Relaxed structures: amorphous Ba25Pb25Te50 oxide

A learned potential made each cell by melting and quenching, and DFT then relaxed it at 0 K.

A cell of the glass, with its volume free (Ba10O60Pb10Te20), relaxed in r2SCAN+rVV10:
100
Lattice="12.4193 0 0 0 12.4193 0 0 0 12.4193" pbc="T T T"
O 5.539 5.633 0.049
Pb 9.965 5.711 0.033
Te 8.484 2.057 0.066
Te 4.677 2.345 0.146
Te 3.684 5.642 0.247
Ba 0.563 8.417 0.537
O 11.858 11.178 0.671
O 8.006 0.457 0.914
Te 1.315 0.927 0.866
O 2.787 2.162 0.923
O 0.016 2.28 0.969
O 5.58 10.875 1.157
O 3.021 9.627 1.286
O 10.229 7.55 1.38
O 8.715 3.238 1.514
O 5.411 2.023 1.822
O 11.355 4.729 1.933
Te 0.831 4.748 1.987
O 3.74 5.838 2.147
Te 8.524 8.292 2.063
Te 10.791 10.784 2.145
Te 5.063 9.445 2.305
O 0.891 6.58 2.534
O 7.835 6.669 2.618
Pb 10.772 2.684 2.803
Ba 6.539 4.453 2.769
O 11.989 9.49 2.801
Ba 6.641 0.038 3.232
O 6.827 9.503 3.173
O 11.288 12.192 3.281
O 1.831 0.937 3.513
O 0.912 3.862 3.609
O 4.339 10.524 3.614
O 9.335 8.821 3.689
Pb 11.258 7.333 3.767
Pb 2.884 7.379 3.768
Te 3.206 2.111 4.054
O 7.719 2.291 4.305
Pb 0.723 11.657 4.528
O 4.467 0.766 4.585
O 10.1 3.696 5.044
O 4.952 7.094 5.018
O 5.402 4.353 5.147
Pb 7.206 8.34 5.244
O 0.137 8.629 5.4
Te 9.093 2.177 5.577
O 1.966 6.426 5.708
O 2.808 2.504 5.825
Pb 3.802 11.189 5.822
O 0.011 0.971 5.851
Ba 0.494 3.721 6.204
O 5.739 10.008 6.191
O 7.377 12.38 6.194
Te 5.045 5.74 6.333
O 11.725 6.114 6.346
Ba 5.696 2.107 6.57
Te 0.638 7.374 6.685
Pb 10.347 10.276 6.743
O 8.236 9.763 6.775
O 8.136 3.014 6.971
O 6.743 5.98 7.097
Ba 9.449 5.347 7.389
Te 6.768 11.09 7.402
O 4.988 12.118 7.598
Te 12.311 0.602 7.692
O 10.691 2.643 7.802
O 10.704 8.343 7.883
O 1.203 11.697 7.964
O 0.959 1.985 8.361
O 4.747 3.237 8.711
Te 3.109 4.187 8.918
Te 9.352 1.977 8.97
O 0.664 5.141 9.049
O 9.817 10.559 9.049
Ba 3.14 0.656 9.357
Te 9.643 8.705 9.476
O 10.557 6.18 9.699
O 8.963 3.624 9.76
O 3.863 5.624 9.862
Te 12.352 6.629 9.944
Pb 3.639 8.071 9.921
Ba 6.543 4.854 10.046
O 5.848 7.629 10.094
O 10.596 1.281 10.214
O 2.604 3.162 10.378
Ba 11.884 11.307 10.558
Ba 12.417 3.117 10.685
O 11.018 8.744 10.764
O 4.555 10.067 11.122
O 1.808 9.999 11.195
O 7.714 9.474 11.261
O 1.221 0.758 11.409
O 8.014 6.706 11.471
Pb 6.603 11.506 11.569
O 4.651 0.721 11.656
O 12.392 5.978 11.733
Te 6.67 7.975 11.747
O 6.808 2.659 11.842
O 3.234 7.383 12.081
Te 3.175 10.779 12.226

A cell of the glass, with its volume free (Ba10O60Pb10Te20), relaxed in r2SCAN+rVV10:
100
Lattice="12.3881 0 0 0 12.3881 0 0 0 12.3881" pbc="T T T"
Ba 0.832 0.897 0.144
Te 3.766 2.982 0.138
Ba 2.431 9.412 0.196
O 12.269 8.523 0.333
Te 10.499 9.096 0.534
O 1.939 3.397 0.623
O 9.45 7.533 0.602
O 3.409 0.642 0.739
O 7.278 4.468 0.694
Pb 2.18 5.789 0.782
O 8.498 1.898 0.981
Ba 6.701 6.978 1.024
Pb 6.748 0.249 1.253
O 11.078 12.375 1.289
O 4.259 8.08 1.523
O 10.123 4.338 1.576
O 4.387 10.794 1.898
Te 7.913 3.372 2.046
O 1.721 11.388 2.261
O 10.694 9.159 2.406
O 6.307 2.436 2.499
O 3.602 5.264 2.463
Te 3.348 12.292 2.465
Ba 11.303 6.465 2.584
O 8.608 11.85 2.615
Te 0.519 2.968 2.786
Te 10.2 0.425 2.872
O 6.488 8.926 2.853
O 0.939 4.77 3.013
O 1.772 7.394 3.022
Te 4.651 8.975 3.11
O 1.989 1.906 3.23
Ba 0.44 9.618 3.837
Te 2.868 6.162 3.948
O 9.088 6.797 3.961
Ba 8.682 9.654 4.016
O 11.102 11.712 4.096
O 4.481 7.181 4.173
Pb 5.135 3.059 4.443
O 12.104 2.707 4.499
Pb 10.02 3.482 5.004
O 6.877 4.528 5.279
O 2.791 10.571 5.405
O 6.181 1.259 5.504
O 10.992 5.525 5.503
Ba 0.894 0.502 5.61
O 3.477 1.142 5.733
Te 4.865 12.272 5.724
Te 9.478 6.741 5.77
O 7.513 8.092 5.843
O 10.548 8.312 5.759
O 1.877 7.902 5.91
Te 5.95 5.67 6.453
O 0.435 10.239 6.531
O 7.981 10.725 6.511
O 4.583 4.423 6.785
Te 2.155 9.512 6.816
O 9.997 2.327 6.894
Pb 0.743 5.92 7.12
Te 7.011 9.297 7.197
O 5.1 12.051 7.545
O 11.638 0.255 7.637
Ba 7.737 0.724 7.694
Pb 10.837 9.605 7.749
O 0.331 2.878 7.932
Ba 3.319 2.537 7.975
O 6.989 5.525 8.032
O 2.145 0.047 8.297
O 0.228 7.919 8.341
Te 11.152 1.91 8.366
O 8.327 8.61 8.408
O 2.185 5.109 8.906
O 5.783 2.176 8.996
O 11.678 5.572 9.307
Te 0.781 11.705 9.331
O 6.698 10.675 9.351
O 9.375 11.468 9.473
Pb 8.291 6.678 9.592
Pb 4.164 5.551 9.709
O 0.061 0.884 10.103
O 8.338 2.199 10.072
Te 12.204 7.221 10.097
O 10.551 8.073 10.142
Te 5.001 8.699 10.052
Pb 0.807 3.854 10.195
Ba 4.494 12.319 10.246
Te 6.676 2.978 10.437
Te 8.203 10.41 10.457
O 3.558 7.592 10.626
O 3.213 2.321 10.85
O 6.433 7.684 10.783
O 1.86 11.356 10.868
O 4.741 9.957 11.363
Pb 9.729 0.929 11.503
O 5.966 1.79 11.703
O 11.146 2.921 11.749
O 7.772 11.754 11.718
O 3.952 4.808 11.854
Te 10.339 4.567 12.11
O 11.915 5.574 12.216

A cell of the glass, with its volume free (Ba10O60Pb10Te20), relaxed in r2SCAN+rVV10:
100
Lattice="12.4019 0 0 0 12.4019 0 0 0 12.4019" pbc="T T T"
Ba 11.762 2.546 0.02
Pb 6.529 12.284 0
O 1.916 1.522 0.113
O 8.718 8.679 0.082
O 5.845 9.807 0.103
O 1.758 11.177 0.079
O 1.407 8.423 0.322
O 0.065 5.405 0.923
O 8.981 3.73 0.986
Te 10.995 6.577 0.987
Te 5.154 2.693 1.277
O 3.447 9.342 1.766
O 6.751 8.059 1.873
O 11.59 8.008 2.037
O 5.371 1.026 2.083
Te 2.127 4.167 2.235
Te 8.702 2.391 2.267
Ba 2.962 0.118 2.443
O 10.547 2.058 2.481
O 0.711 2.984 2.485
O 6.185 3.638 2.527
O 9.306 11.657 2.646
Pb 5.485 9.703 2.679
Pb 7.645 5.536 2.796
Ba 9.161 9.074 2.801
O 3.373 2.942 2.983
Pb 11.191 4.136 3.534
Ba 1.688 7.972 3.478
O 8.757 3.621 3.74
O 1.891 5.241 3.746
O 4.616 7.955 3.877
O 9.527 6.684 3.983
Te 10.334 12.069 4.139
O 2.131 11.018 4.397
O 6.399 5.866 4.729
O 7.181 8.738 4.725
Te 6.582 0.713 4.776
O 4.67 0.521 4.871
Te 1.112 1.764 4.99
O 10.065 10.417 5.029
O 9.11 0.716 5.082
O 12.111 7.15 5.165
O 11.967 2.767 5.305
Ba 4.6 3.802 5.259
Te 5.822 7.574 5.277
Te 10.331 6.874 5.662
O 6.657 2.245 5.862
Pb 4.544 10.779 5.885
O 10.554 5.048 6
O 2.182 2.767 6.113
Te 1.277 10.848 6.077
O 0.538 0.337 6.166
O 2.436 8.626 6.154
O 6.754 11.905 6.213
O 3.529 6.036 6.397
Ba 0.903 5.169 6.478
Ba 9.171 2.819 6.604
Ba 8.334 9.92 6.997
O 2.736 11.374 7.122
O 7.69 7.322 7.544
Te 3.269 7.557 7.464
O 5.769 10.037 7.904
Te 6.783 5.751 8.018
O 4.906 3.482 8.131
O 0.037 11.008 8.158
Pb 6.008 1.118 8.34
O 1.765 6.913 8.324
O 10.563 1.372 8.43
O 8.316 4.785 8.439
Te 12.101 9.173 8.456
Pb 0.33 0.803 8.843
O 11.482 6.134 8.808
O 10.288 9.311 8.847
O 8.03 1.701 9.095
Te 3.307 3.306 9.086
Te 11.043 4.354 9.198
O 6.332 6.256 9.787
Te 5.57 10.026 9.753
Te 9.619 0.533 9.876
O 0.283 3.785 9.913
Ba 9.22 7.276 10.012
O 0.481 9.064 10.146
O 6.225 11.764 10.065
O 3.896 1.94 10.203
O 3.416 4.811 10.239
O 7.152 9.119 10.199
O 11.463 0.305 10.64
Ba 1.184 6.366 10.832
O 10.217 4.651 10.856
Pb 8.026 3.473 11.008
O 9.403 1.728 11.341
Te 2.582 0.184 11.415
Pb 5.048 5.558 11.533
O 11.265 7.426 11.744
O 3.743 7.349 11.917
Pb 12.044 9.793 12.16
Te 3.09 9.15 12.325
O 4.205 12.273 12.307
O 6.498 2.258 12.388
Te 6.915 8.259 12.353

A cell of the glass, with its volume free (Ba10O60Pb10Te20), relaxed in r2SCAN+rVV10:
100
Lattice="12.4953 0 0 0 12.4953 0 0 0 12.4953" pbc="T T T"
O 7.281 3.873 0.077
Te 10.298 0.007 0.346
Te 0.931 4.228 0.345
O 4.698 0.697 0.744
O 11.1 7.721 1.221
O 11.58 1.009 1.268
Pb 9.809 3.302 1.296
O 11.821 4.595 1.262
Te 10.164 9.352 1.362
Ba 4.967 3.342 1.541
O 11.557 10.598 1.495
O 7.491 1.271 1.718
Te 7.495 6.294 1.806
O 1.372 6.323 2.07
Te 4.117 12.044 2.103
O 9.045 5.427 2.41
O 2.83 0.644 2.815
O 6.29 5.323 2.842
Pb 11.495 6.279 2.891
O 7.626 7.803 2.885
Te 2.314 7.394 3.288
O 3.097 3.499 3.367
Ba 0.382 11.859 3.361
Te 7.227 0.931 3.506
O 5.513 12.47 3.465
Pb 5.921 9.008 3.698
O 10.322 3.233 3.774
O 6.408 2.561 3.948
O 2.971 10.528 3.876
O 0.855 8.248 4.013
O 0.529 2.15 4.214
O 10.354 9.359 4.226
Te 1.626 4.088 4.321
O 10.765 0.481 4.554
Pb 8.042 4.283 4.649
O 2.551 6.085 4.648
Te 11.265 2.203 5.017
Te 9.143 10.482 5.063
O 7.491 9.529 5.179
O 5.164 7.607 5.306
Ba 3.958 1.605 5.358
Te 4.977 5.747 5.635
Te 2.668 10.172 5.685
O 0.908 10.758 5.848
O 2.306 3.626 5.98
O 12.244 5.575 6.116
O 6.69 0.541 6.168
O 6.762 5.524 6.25
Ba 11.884 8.426 6.244
O 8.726 2.476 6.347
O 3.524 11.687 6.424
O 9.781 6.684 6.616
O 9.591 10.038 6.82
Te 8.403 0.757 6.959
Te 10.681 5.112 7.029
O 4.223 5.893 7.332
Ba 7.694 7.892 7.333
Te 0.308 1.038 7.92
Pb 5.372 11.759 7.909
O 4.554 1.322 8.065
Ba 1.601 5.253 8.067
O 1.692 8.214 8.14
O 10.974 0.721 8.229
O 0.25 2.864 8.268
Pb 6.302 3.001 8.293
Pb 4.149 8.109 8.438
O 7.714 1.125 8.686
O 11.246 5.466 8.778
O 11.732 9.079 8.881
Te 1.01 9.454 9.385
Ba 10.035 10.921 9.404
O 6.197 8.551 9.512
O 0.978 0.442 9.568
O 3.152 3.919 9.556
O 8.103 3.763 9.735
O 8.836 8.371 9.723
Ba 10.647 2.897 9.945
Pb 3.484 1.652 9.993
O 3.451 6.562 10.004
O 3.352 9.467 10.238
O 4.789 11.968 10.296
Te 4.529 4.89 10.356
O 5.406 2.861 10.464
O 7.659 10.844 10.464
Ba 11.005 7.196 10.892
O 0.877 8.368 10.905
Te 7.441 9.024 10.853
Te 7.895 4.942 11.169
O 11.434 12.159 11.371
Ba 6.914 0.874 11.509
Te 3.955 10.757 11.467
O 0.883 5.64 11.624
O 0.202 2.904 11.694
O 9.694 4.908 11.696
Pb 0.866 0.69 11.931
O 9.493 1.449 11.895
Pb 2.551 7.261 11.979
O 9.904 9.503 12.014
O 3.971 4.886 12.137
O 5.389 9.926 12.256

A cell of the glass, with its volume free (Ba10O60Pb10Te20), relaxed in r2SCAN+rVV10:
100
Lattice="12.4273 0 0 0 12.4273 0 0 0 12.4273" pbc="T T T"
O 1.524 6.004 0.04
Te 3.711 2.682 0.116
O 5.013 4.067 0.11
O 11.082 5.487 0.223
O 2.566 8.947 0.436
Ba 4.21 6.525 0.556
O 8.732 3.04 0.653
O 7.024 6.063 0.831
Ba 6.749 10.553 0.77
O 0.737 11.359 1.219
Te 8.904 0.979 1.278
Ba 10.951 9.957 1.317
O 8.903 8.333 1.403
Te 2.026 0.204 1.739
Pb 10.562 3.822 1.718
O 3.98 2.143 1.876
O 8.934 11.513 1.949
O 0.794 1.616 2.196
Te 2.134 9.18 2.233
Ba 6.71 3.92 2.299
O 0.421 8.407 2.392
O 4.919 11.172 2.446
O 7.47 1.312 2.48
O 4.569 5.286 2.844
O 2.999 7.573 2.785
O 6.657 8.788 2.892
Te 8.298 7.931 3.105
O 9.069 4.659 3.22
Pb 0.832 6.241 3.292
Pb 5.339 0.648 3.369
Te 0.119 1.533 4.146
O 9.27 9.256 4.068
Pb 4.985 9.774 4.201
O 11.031 6.316 4.308
Pb 8.881 11.57 4.332
O 1.414 0.171 4.357
Te 4.533 6.323 4.39
O 1.145 2.939 4.804
O 2.853 5.495 4.941
O 6.582 11.397 4.852
Te 9.687 5.174 4.963
Pb 3.702 3.289 5.247
O 1.154 7.521 5.253
O 10.532 3.582 5.382
O 5.483 5.014 5.417
O 4.124 11.581 5.69
O 10.959 10.99 5.757
Ba 11.229 8.439 6.108
O 12.136 1.093 6.283
O 5.639 1.365 6.281
Pb 2.337 0.467 6.446
O 3.774 7.381 6.542
Te 2.061 6.687 6.681
Te 5.737 11.963 6.657
O 9.393 0.431 7.041
O 6.193 8.998 6.997
O 10.999 5.917 7.23
O 8.693 7.707 7.167
O 1.378 10.999 7.177
Te 11.11 12.159 7.196
Ba 12.409 3.564 7.277
Ba 7.802 2.397 7.399
O 2.847 3.662 7.384
Te 7.956 9.388 7.496
Ba 6.182 6.288 7.784
O 1.488 8.269 7.841
Te 2.694 9.828 7.821
O 8.455 4.802 7.932
O 4.357 11.798 8.246
O 5.498 3.8 8.592
Te 9.872 5.732 8.72
O 10.563 9.825 8.713
Te 3.705 3.978 9.052
O 3.602 5.824 9.137
O 12.116 1.768 9.292
O 6.319 1.003 9.404
O 10.814 4.227 9.396
O 7.597 9.15 9.351
O 2.393 10.185 9.622
O 9.143 2.044 9.703
Pb 5.371 9.148 9.873
Te 4.718 0.293 10.027
Pb 8.656 12.076 10.198
O 12.263 6.562 10.309
Te 10.451 8.92 10.342
O 6.966 5.965 10.441
Te 10.811 2.24 10.558
Ba 0.695 11.893 10.742
Pb 1.632 8.06 10.79
O 5.493 11.186 10.832
Ba 7.061 3.26 10.977
O 12.146 9.4 11.109
O 10.685 0.41 11.174
O 9.548 10.137 11.445
Te 0.133 5.171 11.522
O 5.035 1.545 11.752
Te 7.662 7.034 11.812
O 6.187 8.284 11.85
O 7.86 0.482 12.219
O 2.286 0.797 12.391

A cell of the glass, with its volume free (Ba10O60Pb10Te20), relaxed in r2SCAN+rVV10:
100
Lattice="12.3864 0 0 0 12.3864 0 0 0 12.3864" pbc="T T T"
O 4.956 0.578 0.315
O 12.211 8.063 0.256
Ba 7.305 9.09 0.405
O 4.769 10.346 0.675
O 10.363 3.485 1.076
O 2.543 12.007 1.188
O 0.549 4.709 1.445
O 4.178 3.582 1.477
O 5.408 7.169 1.47
O 9.745 9.786 1.52
Pb 2.067 2.241 1.6
O 8.11 6.757 1.692
O 7.722 11.744 1.765
Ba 8.404 2.065 1.945
O 0.478 9.9 1.919
Pb 11.337 8.164 2.432
O 10.323 0.032 2.471
O 6.532 4.629 2.538
Pb 5.509 11.993 2.476
Ba 3.162 9.362 2.663
Te 11.736 4.275 2.831
Te 6.663 6.49 2.796
Te 9.155 10.992 2.811
O 5.985 1.962 3.041
Pb 0.273 11.878 3.005
O 0.107 2.57 3.127
O 6.166 9.452 3.061
Te 4.784 3.359 3.265
O 1.255 7.564 3.383
O 3.17 2.264 3.543
Te 2.261 6.046 3.796
O 3.815 7.242 4.072
O 11.381 10.188 4.192
O 9.589 2.587 4.271
O 0.44 5.042 4.276
O 8.652 8.377 4.491
Te 6.193 9.581 4.931
O 1.564 10.851 4.85
O 7.072 11.276 4.972
Te 10.84 1.486 5.08
O 4.41 10.131 5.117
Te 9.336 6.863 5.323
Pb 7.363 1.132 5.515
Te 0.303 9.611 5.522
O 2.325 5.882 5.714
Ba 1.926 2.999 5.825
O 9.569 0.606 6.211
O 4.505 1.746 6.348
O 11.642 2.702 6.257
O 10.638 7.769 6.318
Pb 3.776 7.582 6.356
Ba 9.309 10.269 6.416
O 7.992 6.696 6.637
O 11.905 10.65 6.848
Ba 3.25 11.632 7.074
O 1.976 8.863 7.238
Ba 0.086 6.096 7.26
O 9.947 4.919 7.595
O 6.771 10.039 7.64
O 6.785 0.845 7.665
O 1.523 1.288 7.863
Te 5.298 2.042 8.019
Te 8.105 5.008 8.068
O 3.345 3.701 8.152
Pb 10.783 2.96 8.549
O 2.597 6.439 8.46
O 0.621 3.809 8.677
O 4.067 9.525 8.888
O 8.949 11.271 8.905
Pb 6.034 8.026 9.013
O 4.34 0.862 9.064
Te 3.878 5.256 9.065
Te 7.108 11.11 9.147
Ba 11.629 11.81 9.127
Te 2.264 9.103 9.177
O 1.68 10.861 9.181
Te 1.661 2.354 9.382
O 8.027 6.338 9.366
O 8.443 3.668 9.478
O 11.483 6.867 9.588
Te 10.186 8.197 9.854
O 0.189 1.558 10.302
O 7.146 9.545 10.257
Pb 8.075 1.644 10.439
O 11.452 9.526 10.384
O 3.121 5.031 10.775
O 11.168 3.977 10.951
O 4.858 7.61 11.109
Ba 0.588 5.897 11.414
O 9.456 7.703 11.484
O 10.02 1.411 11.553
Pb 5.102 2.823 11.811
Ba 8.556 5.205 11.813
O 5.803 5.163 11.871
O 2.126 9.474 11.986
Te 11.401 2.544 12.13
O 7.259 2.733 12.136
Te 3.715 11.598 12.147
Te 4.423 6.298 12.334
Te 0.326 9.849 12.334
